Relaxed structures: MgS0.3125Se0.6875/CdS on InP(110)

Each layer is strained to the substrate's lattice, and an alloy is one quasirandom cell.

A superlattice of the two layers (Cd32Mg32S42Se22), relaxed in r2SCAN:
128
Lattice="8.3226 0 0 0 11.77 0 0 0 32.936" pbc="T T T"
Mg 4.163 0.06 0.999
Mg 8.321 5.814 0.994
Mg 8.319 0.097 1.099
S 2.081 4.487 1.081
S 6.242 4.485 1.113
Mg 4.163 5.845 1.087
Se 2.077 10.36 1.095
Se 6.245 10.362 1.073
Se 4.175 1.592 3.046
Mg 2.018 2.987 3.023
Se 8.313 7.358 3.041
S 8.31 1.584 3.067
Mg 6.305 3.038 3.102
S 4.173 7.34 3.062
Mg 2.149 8.76 3.096
Mg 6.176 8.782 3.077
Mg 0.001 0.111 5.051
Mg 4.161 0.071 5.105
Se 2.085 4.472 5.106
S 6.24 4.465 5.118
Mg 4.227 5.897 5.055
Mg 8.26 5.865 5.106
Se 2.076 10.351 5.111
Se 6.247 10.354 5.105
Se 4.175 1.585 7.171
Se 8.31 1.58 7.172
Mg 2.084 3.054 7.233
Mg 6.239 3.107 7.179
Se 4.171 7.343 7.18
Se 8.315 7.349 7.18
Mg 2.078 8.84 7.178
Mg 6.246 8.854 7.181
Mg 4.167 0.056 9.215
S 2.083 4.47 9.24
S 6.241 4.468 9.238
Mg 8.322 5.806 9.22
Se 6.247 10.349 9.248
Mg 8.317 0.097 9.271
Mg 4.164 5.839 9.274
Se 2.076 10.346 9.25
Se 4.174 1.597 11.25
S 8.311 1.589 11.23
Mg 2.019 2.991 11.205
S 4.172 7.336 11.238
Mg 6.305 3.041 11.252
Se 8.315 7.352 11.253
Mg 2.148 8.76 11.273
Mg 6.176 8.776 11.266
Mg 0 0.096 13.193
Mg 4.226 5.896 13.231
Mg 4.16 0.058 13.291
Se 2.084 4.469 13.299
S 6.241 4.463 13.28
Mg 8.26 5.867 13.324
Se 2.075 10.349 13.291
Se 6.247 10.35 13.294
Se 8.307 1.56 15.298
Mg 6.239 3.072 15.322
Se 4.172 7.409 15.305
Se 4.174 1.563 15.353
Mg 2.08 3.016 15.408
Se 8.313 7.413 15.358
Mg 2.08 8.885 15.398
Mg 6.243 8.905 15.413
S 2.081 4.371 17.432
S 6.241 4.368 17.393
Cd 4.163 5.846 17.444
S 2.079 10.258 17.412
S 6.242 10.259 17.432
Cd 8.32 11.741 17.421
Cd 8.321 5.84 17.479
Cd 4.163 11.733 17.456
S 0 1.427 19.51
S 4.161 1.431 19.53
Cd 2.08 2.895 19.508
Cd 6.242 2.896 19.477
S 0.001 7.321 19.539
S 4.16 7.318 19.519
Cd 2.081 8.791 19.498
Cd 6.241 8.784 19.509
S 2.081 4.369 21.584
S 6.241 4.364 21.566
Cd 4.162 5.836 21.591
Cd 8.321 5.831 21.6
S 2.08 10.257 21.581
S 6.242 10.257 21.585
Cd -0.001 11.727 21.589
Cd 4.162 11.722 21.599
S 4.162 1.432 23.667
S 8.321 1.429 23.668
Cd 2.08 2.896 23.66
Cd 6.242 2.9 23.652
S -0.001 7.311 23.667
S 4.161 7.308 23.668
Cd 2.081 8.779 23.654
Cd 6.241 8.778 23.656
S 2.081 4.367 25.738
S 6.241 4.365 25.738
Cd 4.162 5.837 25.749
Cd 8.322 5.833 25.738
S 2.08 10.257 25.728
S 6.242 10.258 25.728
Cd 0 11.727 25.748
Cd 4.161 11.723 25.737
S 4.162 1.418 27.816
S 8.321 1.414 27.838
Cd 2.08 2.882 27.805
Cd 6.242 2.886 27.813
S -0.001 7.319 27.803
S 4.161 7.315 27.825
Cd 2.081 8.787 27.804
Cd 6.241 8.787 27.801
S 2.082 4.369 29.869
S 6.24 4.364 29.886
Cd 4.162 5.837 29.899
Cd 8.321 5.828 29.859
S 2.079 10.251 29.888
S 6.243 10.25 29.883
Cd 4.161 11.722 29.897
Cd 8.322 11.731 29.937
Cd 2.079 8.739 31.939
Cd 6.243 8.732 31.927
S 0.001 1.461 32.011
S 4.16 1.464 31.952
Cd 2.082 2.943 31.973
Cd 6.24 2.941 32
S 0.001 7.255 31.961
S 4.16 7.253 32.016
